Relaxed crystal structures

LaCr3O6 (Cmcm), relaxed in r2SCAN+U:
{"group": "Cmcm", "cell": {"a": 8.765, "b": 5.097, "c": 11.381}, "sites": [["La", "4c", 0, 0.6586, 0.25], ["Cr", "4a", 0, 0, 0], ["Cr", "8e", 0.3281, 0, 0], ["O", "8f", 0, 0.338, 0.0908], ["O", "16h", 0.3364, 0.3291, 0.0943]]}

LaCr3O6 (Pnma), relaxed in r2SCAN+U:
{"group": "Pnma", "cell": {"a": 9.371, "b": 8.764, "c": 10.928}, "sites": [["La", "8d", 0.7592, 0.5451, 0.6615], ["Cr", "4c", 0.4383, 0.25, 0.6185], ["Cr", "8d", 0.4396, 0.5874, 0.6074], ["Cr", "4c", 0.4168, 0.25, 0.1024], ["Cr", "8d", 0.4196, 0.5901, 0.0996], ["O", "4c", 0.2036, 0.25, 0.1599], ["O", "8d", 0.2037, 0.5782, 0.1416], ["O", "4c", 0.1147, 0.25, 0.469], ["O", "8d", 0.1095, 0.5857, 0.4839], ["O", "4c", 0.5244, 0.25, 0.787], ["O", "8d", 0.5253, 0.5774, 0.7833], ["O", "4c", 0.4149, 0.25, 0.4264], ["O", "8d", 0.4287, 0.5853, 0.4296]]}
